Relaxed structures from a DFT study of HCN adsorbed on Al/Ir-terminated IrAl(110)

They can include metastable forms and reference structures, such as a clean host or a free molecule. Learned potentials proposed many of the starting structures, and made any amorphous part.

A slab (Al32CHIr32N), relaxed in rev-vdW-DF2 with the first 32 atoms held:
67
Lattice="10.4141 0 0 -3.4714 9.8185 0 0 0 22.5" pbc="T T F"
Ir 0.868 1.227 6
Al 3.471 1.227 6
Ir 6.075 1.227 6
Al 8.678 1.227 6
Al 0 3.682 6
Ir 2.603 3.682 6
Al 5.207 3.682 6
Ir 7.81 3.682 6
Ir -0.868 6.136 6
Al 1.736 6.136 6
Ir 4.339 6.136 6
Al 6.943 6.136 6
Al -1.736 8.591 6
Ir 0.868 8.591 6
Al 3.471 8.591 6
Ir 6.075 8.591 6
Al 0 0 8.126
Ir 2.603 0 8.126
Al 5.207 0 8.126
Ir 7.81 0 8.126
Ir -0.868 2.455 8.126
Al 1.736 2.455 8.126
Ir 4.339 2.455 8.126
Al 6.943 2.455 8.126
Al -1.736 4.909 8.126
Ir 0.868 4.909 8.126
Al 3.471 4.909 8.126
Ir 6.075 4.909 8.126
Ir -2.603 7.364 8.126
Al 0 7.364 8.126
Ir 2.603 7.364 8.126
Al 5.207 7.364 8.126
Ir 0.881 1.218 10.223
Ir 6.082 1.226 10.203
Ir 2.613 3.691 10.189
Ir 7.848 3.655 10.223
Ir -0.864 6.13 10.203
Ir 4.34 6.136 10.2
Ir 0.833 8.616 10.234
Ir 6.07 8.579 10.189
Al 3.485 1.233 10.279
Al 8.685 1.223 10.291
Al 0.006 3.677 10.292
Al 5.227 3.688 10.257
Al 6.943 6.115 10.257
Al 1.737 6.151 10.264
Al -1.736 8.576 10.279
Al 3.458 8.585 10.264
Ir 2.577 0.019 12.324
Ir 4.383 2.488 12.265
Ir 0.894 4.941 12.275
Ir 6.09 4.899 12.275
Ir 7.793 7.311 12.265
Ir 2.598 7.368 12.278
Ir 4.317 9.783 12.275
Ir -0.828 2.426 12.366
Al 1.828 2.563 12.421
Al 6.871 9.695 12.421
Al 5.201 0.004 12.51
Al 6.975 2.453 12.534
Al -1.723 4.879 12.534
Al -0.006 7.368 12.51
Al 3.501 4.942 12.554
Al 5.186 7.325 12.554
N 1.415 0.84 13.846
C 0.341 1.599 13.898
H -0.023 1.856 14.91

A slab (Al32CHIr32N), relaxed in rev-vdW-DF2 with the first 32 atoms held:
67
Lattice="10.4141 0 0 -3.4714 9.8185 0 0 0 22.5" pbc="T T F"
Ir 0.868 1.227 6
Al 3.471 1.227 6
Ir 6.075 1.227 6
Al 8.678 1.227 6
Al 0 3.682 6
Ir 2.603 3.682 6
Al 5.207 3.682 6
Ir 7.81 3.682 6
Ir -0.868 6.136 6
Al 1.736 6.136 6
Ir 4.339 6.136 6
Al 6.943 6.136 6
Al -1.736 8.591 6
Ir 0.868 8.591 6
Al 3.471 8.591 6
Ir 6.075 8.591 6
Al 0 0 8.126
Ir 2.603 0 8.126
Al 5.207 0 8.126
Ir 7.81 0 8.126
Ir -0.868 2.455 8.126
Al 1.736 2.455 8.126
Ir 4.339 2.455 8.126
Al 6.943 2.455 8.126
Al -1.736 4.909 8.126
Ir 0.868 4.909 8.126
Al 3.471 4.909 8.126
Ir 6.075 4.909 8.126
Ir -2.603 7.364 8.126
Al 0 7.364 8.126
Ir 2.603 7.364 8.126
Al 5.207 7.364 8.126
Ir 0.862 1.247 10.217
Al 3.481 1.222 10.239
Ir 6.11 1.205 10.244
Al 8.683 1.225 10.226
Ir 2.602 3.685 10.2
Ir 7.843 3.657 10.244
Ir -0.856 6.129 10.197
Ir 4.336 6.137 10.2
Al 6.951 6.13 10.239
Ir 0.879 8.582 10.197
Ir 6.055 8.59 10.217
Al 0.02 3.695 10.293
Al 5.206 3.683 10.288
Al 1.741 6.133 10.259
Al -1.723 8.582 10.278
Al 3.466 8.568 10.292
Ir 2.648 0.019 12.267
Ir 7.926 0.045 12.331
Ir 9.543 2.33 12.332
Ir 4.279 2.409 12.269
Ir 0.894 4.944 12.294
Ir 6.098 4.982 12.269
Ir 2.579 7.328 12.294
Ir 7.807 7.315 12.267
Al -3.329 9.718 12.429
Al 1.716 2.465 12.528
Al -1.701 4.899 12.488
Al 3.504 4.886 12.521
Al -0.023 7.38 12.533
Al 5.191 7.38 12.529
Al 1.757 9.788 12.489
Al 6.731 2.605 12.561
N 7.925 1.76 13.768
C 8.995 1.003 13.938
H 9.403 0.713 14.914

A slab (Al32CHIr32N), relaxed in rev-vdW-DF2 with the first 32 atoms held:
67
Lattice="10.4141 0 0 -3.4714 9.8185 0 0 0 22.5" pbc="T T F"
Ir 0.868 1.227 6
Al 3.471 1.227 6
Ir 6.075 1.227 6
Al 8.678 1.227 6
Al 0 3.682 6
Ir 2.603 3.682 6
Al 5.207 3.682 6
Ir 7.81 3.682 6
Ir -0.868 6.136 6
Al 1.736 6.136 6
Ir 4.339 6.136 6
Al 6.943 6.136 6
Al -1.736 8.591 6
Ir 0.868 8.591 6
Al 3.471 8.591 6
Ir 6.075 8.591 6
Al 0 0 8.126
Ir 2.603 0 8.126
Al 5.207 0 8.126
Ir 7.81 0 8.126
Ir -0.868 2.455 8.126
Al 1.736 2.455 8.126
Ir 4.339 2.455 8.126
Al 6.943 2.455 8.126
Al -1.736 4.909 8.126
Ir 0.868 4.909 8.126
Al 3.471 4.909 8.126
Ir 6.075 4.909 8.126
Ir -2.603 7.364 8.126
Al 0 7.364 8.126
Ir 2.603 7.364 8.126
Al 5.207 7.364 8.126
Ir 0.884 1.205 10.206
Ir 6.06 1.228 10.224
Al 8.686 1.228 10.243
Ir 2.63 3.676 10.219
Ir 7.809 3.685 10.192
Ir -0.868 6.136 10.197
Ir 4.343 6.134 10.2
Ir 0.848 8.619 10.231
Ir 6.077 8.584 10.198
Al 3.465 1.229 10.28
Al 0.006 3.679 10.276
Al 5.21 3.679 10.296
Al 1.738 6.14 10.251
Al 6.941 6.134 10.256
Al -1.753 8.571 10.278
Al 3.477 8.586 10.281
Ir 7.853 0.041 12.262
Ir 4.24 2.423 12.343
Ir 9.518 2.444 12.265
Ir 0.87 4.946 12.271
Ir 6.093 4.933 12.279
Ir 2.576 7.343 12.27
Ir 7.786 7.33 12.281
Ir 2.546 0.077 12.367
Al 1.646 2.511 12.488
Al 6.942 2.49 12.481
Al -1.719 4.897 12.528
Al 3.487 4.915 12.527
Al -0.028 7.38 12.469
Al 5.176 7.384 12.519
Al 6.944 9.804 12.55
Al 1.881 9.777 12.553
N 4.555 1.16 14.048
C 3.581 0.302 14.097
H -0.087 9.578 15.04

A slab (Al32CHIr32N), relaxed in rev-vdW-DF2 with the first 32 atoms held:
67
Lattice="10.4141 0 0 -3.4714 9.8185 0 0 0 22.5" pbc="T T F"
Ir 0.868 1.227 6
Al 3.471 1.227 6
Ir 6.075 1.227 6
Al 8.678 1.227 6
Al 0 3.682 6
Ir 2.603 3.682 6
Al 5.207 3.682 6
Ir 7.81 3.682 6
Ir -0.868 6.136 6
Al 1.736 6.136 6
Ir 4.339 6.136 6
Al 6.943 6.136 6
Al -1.736 8.591 6
Ir 0.868 8.591 6
Al 3.471 8.591 6
Ir 6.075 8.591 6
Al 0 0 8.126
Ir 2.603 0 8.126
Al 5.207 0 8.126
Ir 7.81 0 8.126
Ir -0.868 2.455 8.126
Al 1.736 2.455 8.126
Ir 4.339 2.455 8.126
Al 6.943 2.455 8.126
Al -1.736 4.909 8.126
Ir 0.868 4.909 8.126
Al 3.471 4.909 8.126
Ir 6.075 4.909 8.126
Ir -2.603 7.364 8.126
Al 0 7.364 8.126
Ir 2.603 7.364 8.126
Al 5.207 7.364 8.126
Ir 0.865 1.232 10.193
Ir 6.093 1.197 10.243
Al 8.697 1.248 10.243
Ir 2.6 3.688 10.203
Al 5.212 3.672 10.244
Ir 7.817 3.673 10.198
Ir -0.854 6.127 10.197
Ir 4.323 6.138 10.217
Al -1.734 8.582 10.235
Ir 0.897 8.583 10.245
Ir 6.07 8.602 10.199
Al 3.467 1.229 10.285
Al 0.004 3.679 10.264
Al 1.747 6.138 10.301
Al 6.951 6.126 10.277
Al 3.481 8.593 10.278
Ir -0.863 2.439 12.274
Ir 4.354 2.505 12.27
Ir 6.09 4.837 12.269
Ir 0.853 4.886 12.284
Ir -2.557 7.365 12.265
Ir -0.943 9.772 12.253
Ir 2.782 7.393 12.368
Ir 4.421 9.738 12.371
Al 1.753 2.427 12.509
Al 6.958 2.394 12.526
Al 3.472 4.923 12.533
Al 8.665 4.894 12.519
Al 0.024 7.336 12.475
Al 5.346 7.256 12.46
Al 5.003 0.111 12.598
Al 6.937 9.802 12.572
N 2.209 8.792 13.984
C 3.527 8.823 13.991
H 4.092 8.517 14.889
